Relaxed surfaces of Ti4Zn3Ga (Pmmm)

Miller indices refer to the conventional cell with roughly a = 3.9 Å, b = 4.0 Å, c = 8.0 Å. A slab's termination, or an adsorbate's site, needn't be the most stable one. Unless it was free, the lattice is the bulk crystal's, which may come from another functional.

A (112) slab (8 Ga, 32 Ti and 24 Zn atoms), relaxed in RPBE:
64
Lattice="11.2906 0 0 5.4645 9.8639 0 0 0 21.6628" pbc="T T F"
Ga 7.102 2.513 7.221
Ga 9.834 7.445 7.221
Zn 2.865 0.043 7.276
Zn 1.443 2.501 7.306
Zn 11.247 4.928 7.318
Zn 5.597 4.975 7.276
Zn 4.176 7.433 7.306
Zn 13.979 9.86 7.318
Ti 0.042 0.024 7.444
Ti 4.271 2.477 7.448
Ti 2.775 4.956 7.444
Ti 7.004 7.409 7.448
Ti 5.665 0.043 7.452
Ti 9.861 2.464 7.454
Ti 8.397 4.975 7.452
Ti 12.593 7.396 7.454
Ti 1.464 0.853 9.649
Ti 11.299 3.301 9.645
Ti 4.196 5.785 9.649
Ti 14.031 8.233 9.645
Zn 9.926 0.843 9.692
Ga 4.288 0.864 9.696
Ti 7.101 0.87 9.651
Zn 2.822 3.327 9.676
Ti 5.665 3.324 9.654
Zn 8.489 3.315 9.7
Ga 7.02 5.796 9.696
Ti 9.833 5.802 9.651
Zn 12.659 5.775 9.692
Zn 11.221 8.247 9.7
Zn 5.555 8.259 9.676
Ti 8.398 8.256 9.654
Ti 2.893 1.699 12.008
Zn 5.736 1.696 11.987
Ti 8.55 1.721 12.018
Zn 11.36 1.708 11.962
Ga 4.271 4.159 11.967
Ti 7.095 4.169 12.013
Zn 9.922 4.18 11.971
Ti 12.748 4.153 12.012
Ti 5.625 6.631 12.008
Zn 8.468 6.628 11.987
Zn 14.092 6.64 11.962
Ti 11.282 6.653 12.018
Ga 7.003 9.091 11.967
Ti 9.827 9.101 12.013
Zn 12.655 9.112 11.971
Ti 15.48 9.085 12.012
Ti 0.161 0.048 14.211
Ti 5.784 0.067 14.219
Ti 4.287 2.545 14.215
Ti 9.988 2.559 14.209
Ti 2.894 4.98 14.211
Ti 8.516 4.999 14.219
Ti 7.019 7.477 14.215
Ti 12.72 7.491 14.209
Zn 8.602 0.095 14.345
Zn 11.334 5.027 14.345
Zn 2.961 0.048 14.387
Ga 1.457 2.51 14.442
Zn 7.115 2.522 14.356
Zn 5.693 4.98 14.387
Ga 4.189 7.442 14.442
Zn 9.847 7.454 14.356

A (112) slab with OH added as an adsorbate (8 Ga, 1 H, 1 O, 32 Ti and 24 Zn atoms, net moment 1 μB), relaxed in RPBE with the first 32 atoms held:
66
Lattice="5.4645 9.8639 0 -11.2906 0 0 0 0 21.6628" pbc="T T F"
Zn -8.426 0.043 6.026
Ga -4.189 2.513 5.971
Zn -5.693 4.975 6.026
Ga -1.457 7.445 5.971
Zn -9.847 2.501 6.056
Zn -0.043 4.928 6.068
Zn -7.115 7.433 6.056
Zn 2.689 9.86 6.068
Ti -11.248 0.024 6.194
Ti -5.626 0.043 6.202
Ti -7.019 2.477 6.198
Ti -1.43 2.464 6.204
Ti -8.516 4.956 6.194
Ti -2.894 4.975 6.202
Ti -4.287 7.409 6.198
Ti 1.302 7.396 6.204
Zn -1.364 0.843 8.442
Ti -9.827 0.853 8.399
Ga -7.003 0.864 8.446
Ti -4.189 0.87 8.401
Zn -8.468 3.327 8.426
Ti -5.625 3.324 8.404
Ti 0.008 3.301 8.395
Ti -7.095 5.785 8.399
Ga -4.271 5.796 8.446
Ti -1.457 5.802 8.401
Zn 1.368 5.775 8.442
Ti 2.741 8.233 8.395
Zn -5.736 8.259 8.426
Ti -2.893 8.256 8.404
Zn -2.802 3.315 8.45
Zn -0.07 8.247 8.45
Zn 0.074 1.715 10.705
Ga -7.027 4.155 10.727
Ti -4.204 4.167 10.748
Zn -1.367 4.19 10.708
Ti -5.677 6.623 10.743
Zn -2.838 6.608 10.708
Zn 2.79 6.653 10.729
Ga -4.285 9.086 10.711
Ti 4.2 9.076 10.747
Ti -8.396 1.697 10.767
Zn -5.551 1.675 10.753
Ti -2.749 1.736 10.76
Ti 1.46 4.159 10.769
Ti -0.007 6.658 10.79
Ti -1.462 9.094 10.78
Zn 1.368 9.111 10.757
Ti -1.288 2.597 12.946
Ti -4.3 7.455 12.945
Ti -11.103 0.064 12.955
Zn -2.575 0.154 12.994
Ti -6.996 2.517 12.969
Ti -2.796 4.949 12.963
Ti -8.416 4.999 12.97
Zn -1.547 7.389 13.022
Zn -8.315 0.018 13.132
Ti -5.473 0.044 13.064
Zn -4.184 2.505 13.095
Zn -5.609 4.958 13.108
Zn 0.027 5.045 13.094
Ti 1.434 7.513 13.064
Ga -9.827 2.52 13.195
Ga -7.103 7.451 13.168
O 0.629 8.666 14.532
H 1.026 8.907 15.384
